Relaxed crystal structures

MnTe2O5 (P42/nbc), relaxed in r2SCAN+U:
{"group": "P4_2/nbc", "origin": 2, "cell": {"a": 8.814, "c": 12.967}, "sites": [["Mn", "4a", 0.25, 0.25, 0], ["Mn", "4c", 0.25, 0.25, 0.25], ["Te", "16k", 0.0381, 0.5643, 0.117], ["O", "8j", 0.5537, 0.5537, 0.25], ["O", "16k", 0.0248, 0.1242, 0.952], ["O", "16k", 0.1024, 0.17, 0.3655]]}
